Relaxed structures: P-3m1 Pr2O3(0001) on I4/mmm Ca4Bi2O(001)

5 cells of Pr2O3(0001) on 3 of Ca4Bi2O(001), with [1-100] along [1-10]; the film is strained by +3.2% and −0.7% in the plane and −1.6% along its normal. The learned potential PET-MAD placed the film on the substrate, for up to three pairs of terminations. DFT then relaxed up to 6 Å on each side of the interface, with the rest of the substrate held and the rest of the film rigid, and the same atoms of each slab alone.

The interface (18 Bi, 36 Ca, 54 O and 30 Pr atoms), relaxed in r2SCAN+rVV10:
138
Lattice="4.7218 4.7218 0 -9.4436 4.7218 0 0 0 53.76" pbc="T T F"
Ca -4.724 4.722 6.627
Ca -0.003 4.722 6.627
Ca 4.719 4.722 6.627
Bi -2.367 2.361 6.77
Bi 2.355 2.361 6.77
Bi -2.367 7.083 6.77
O -4.723 4.72 9.088
O -0.001 4.72 9.088
O 4.721 4.72 9.088
Ca -0.001 2.36 9.153
Ca -7.085 4.721 9.152
Ca -2.363 4.721 9.152
Ca 2.358 4.721 9.152
Ca -4.722 7.082 9.153
Ca -0.001 7.082 9.153
Bi -2.361 2.361 11.471
Bi 2.361 2.361 11.471
Bi -2.361 7.083 11.471
Ca 0 0 11.842
Ca -4.722 4.722 11.842
Ca 0 4.722 11.842
Ca -2.361 2.361 14.7
Ca 2.361 2.361 14.7
Ca -2.361 7.083 14.7
Bi 0 0 15.072
Bi -4.722 4.722 15.072
Bi 0 4.722 15.072
Ca -4.722 2.361 17.388
O -2.361 2.361 17.388
Ca 0 2.361 17.388
O 2.361 2.361 17.388
Ca -7.083 4.722 17.388
Ca -2.361 4.722 17.388
Ca 2.361 4.722 17.388
Ca -4.722 7.083 17.388
O -2.361 7.083 17.388
Bi 0 0 19.704
Bi -4.722 4.722 19.704
Bi 0 4.722 19.704
Ca -2.361 2.361 20.076
Ca 2.361 2.361 20.076
Ca -2.361 7.083 20.076
Ca 0 0 22.933
Ca -4.722 4.722 22.933
Ca 0 4.722 22.933
Bi -2.361 2.361 23.305
Bi 2.361 2.361 23.305
Bi -2.361 7.083 23.305
O -0.001 0.006 25.571
Ca -4.71 2.36 25.576
Ca -7.084 4.734 25.576
O -4.712 4.731 25.562
Ca -2.346 4.721 25.573
O 0.006 4.72 25.57
Ca -4.723 7.097 25.573
Ca 0.005 2.362 25.665
Ca 2.362 4.727 25.665
Bi -2.346 7.097 27.823
Bi -2.343 2.342 28.078
Bi 2.342 2.379 28.076
Ca -4.696 4.748 28.143
Ca -0.137 4.855 28.292
Ca -4.588 9.306 28.291
O -4.647 4.799 30.33
O -0.613 5.379 30.384
O -4.065 8.832 30.384
Pr -6.227 3.221 31.195
Pr -2.473 4.253 31.247
Pr -5.193 6.974 31.247
Pr 0.534 1.371 31.56
Pr 1.369 5.258 31.561
O 2.171 3.047 31.749
O -1.677 2.173 31.75
O -3.067 6.379 32.478
O -4.368 2.727 32.588
O -6.719 5.078 32.588
O -0.016 4.054 33.116
O 4.052 4.707 33.114
Pr -1.394 2.275 34.311
Pr 2.271 3.33 34.311
Pr -4.475 4.971 34.342
Pr -8.192 4.1 34.393
Pr -0.624 5.976 34.393
O 0.754 1.625 34.949
O -2.308 4.387 34.931
O 1.623 5.479 34.949
O -5.059 7.138 34.932
O -6.019 3.427 35.047
O -1.528 2.252 36.772
O 2.249 3.196 36.772
O -8.139 4.141 36.772
O -4.361 5.085 36.772
O -0.584 6.029 36.772
Pr 0.646 1.593 37.395
Pr -5.964 3.482 37.395
Pr -2.187 4.426 37.395
Pr 1.59 5.37 37.395
Pr -5.02 7.259 37.395
O -3.741 2.869 38.855
O 0.036 3.813 38.855
O 3.814 4.758 38.855
O -6.574 5.702 38.855
O -2.797 6.646 38.855
Pr -1.515 2.264 40.313
Pr 2.262 3.208 40.313
Pr -8.126 4.153 40.313
Pr -4.348 5.097 40.313
Pr -0.571 6.042 40.313
O 0.658 1.604 40.939
O -5.953 3.493 40.939
O -2.175 4.437 40.939
O 1.602 5.382 40.939
O -5.008 7.27 40.939
O -1.508 2.27 42.733
O 2.269 3.214 42.733
O -8.119 4.159 42.733
O -4.341 5.103 42.733
O -0.564 6.047 42.733
Pr 0.662 1.609 43.395
Pr -5.948 3.498 43.395
Pr -2.171 4.442 43.395
Pr 1.607 5.387 43.395
Pr -5.004 7.276 43.395
O -3.696 2.909 44.888
O 0.081 3.853 44.888
O 3.859 4.798 44.888
O -6.529 5.742 44.888
O -2.752 6.686 44.888
Pr -1.428 2.354 46.427
Pr 2.35 3.298 46.427
Pr -8.038 4.242 46.427
Pr -4.261 5.187 46.427
Pr -0.483 6.131 46.427
O 0.747 1.693 47.045
O -5.863 3.582 47.045
O -2.086 4.526 47.045
O 1.692 5.47 47.045
O -4.919 7.359 47.045

The strained slab of P-3m1 Pr2O3(0001) alone (45 O and 30 Pr atoms), relaxed in r2SCAN+rVV10:
75
Lattice="4.7218 4.7218 0 -9.4436 4.7218 0 0 0 30.24" pbc="T T F"
O -1.606 2.171 7.078
O 2.171 3.116 7.076
O -4.44 5.004 7.067
O -0.663 5.948 7.063
O -3.495 8.78 7.065
Pr 0.566 1.503 7.676
Pr -6.047 3.396 7.674
Pr -2.271 4.343 7.676
Pr 1.503 5.287 7.676
Pr -5.101 7.173 7.676
O -3.775 2.841 9.176
O 0.008 3.796 9.183
O 3.796 4.728 9.182
O -6.604 5.671 9.177
O -2.825 6.617 9.175
Pr -1.525 2.251 10.638
Pr 2.251 3.196 10.638
Pr -8.139 4.139 10.639
Pr -4.362 5.082 10.639
Pr -0.582 6.027 10.639
O 0.648 1.593 11.268
O -5.965 3.479 11.269
O -2.188 4.423 11.268
O 1.593 5.37 11.268
O -5.02 7.256 11.268
O -1.513 2.264 13.039
O 2.264 3.209 13.039
O -8.124 4.153 13.039
O -4.346 5.098 13.039
O -0.569 6.042 13.039
Pr 0.661 1.605 13.663
Pr -5.949 3.494 13.663
Pr -2.172 4.439 13.663
Pr 1.605 5.383 13.663
Pr -5.005 7.272 13.663
O -3.726 2.881 15.122
O 0.051 3.826 15.122
O 3.829 4.77 15.122
O -6.559 5.714 15.122
O -2.782 6.659 15.122
Pr -1.5 2.277 16.581
Pr 2.277 3.221 16.581
Pr -8.111 4.165 16.581
Pr -4.333 5.11 16.581
Pr -0.556 6.054 16.581
O 0.673 1.617 17.207
O -5.938 3.505 17.207
O -2.16 4.45 17.207
O 1.617 5.394 17.207
O -4.993 7.283 17.207
O -1.493 2.282 19.001
O 2.284 3.227 19.001
O -8.104 4.171 19.001
O -4.327 5.115 19.001
O -0.549 6.06 19.001
Pr 0.677 1.622 19.662
Pr -5.933 3.511 19.662
Pr -2.156 4.455 19.662
Pr 1.622 5.399 19.662
Pr -4.989 7.288 19.662
O -3.681 2.921 21.156
O 0.096 3.866 21.156
O 3.874 4.81 21.156
O -6.514 5.755 21.156
O -2.737 6.699 21.156
Pr -1.413 2.366 22.694
Pr 2.365 3.311 22.694
Pr -8.023 4.255 22.694
Pr -4.246 5.199 22.694
Pr -0.468 6.144 22.694
O 0.762 1.705 23.313
O -5.848 3.594 23.313
O -2.071 4.538 23.313
O 1.707 5.483 23.313
O -4.904 7.372 23.313
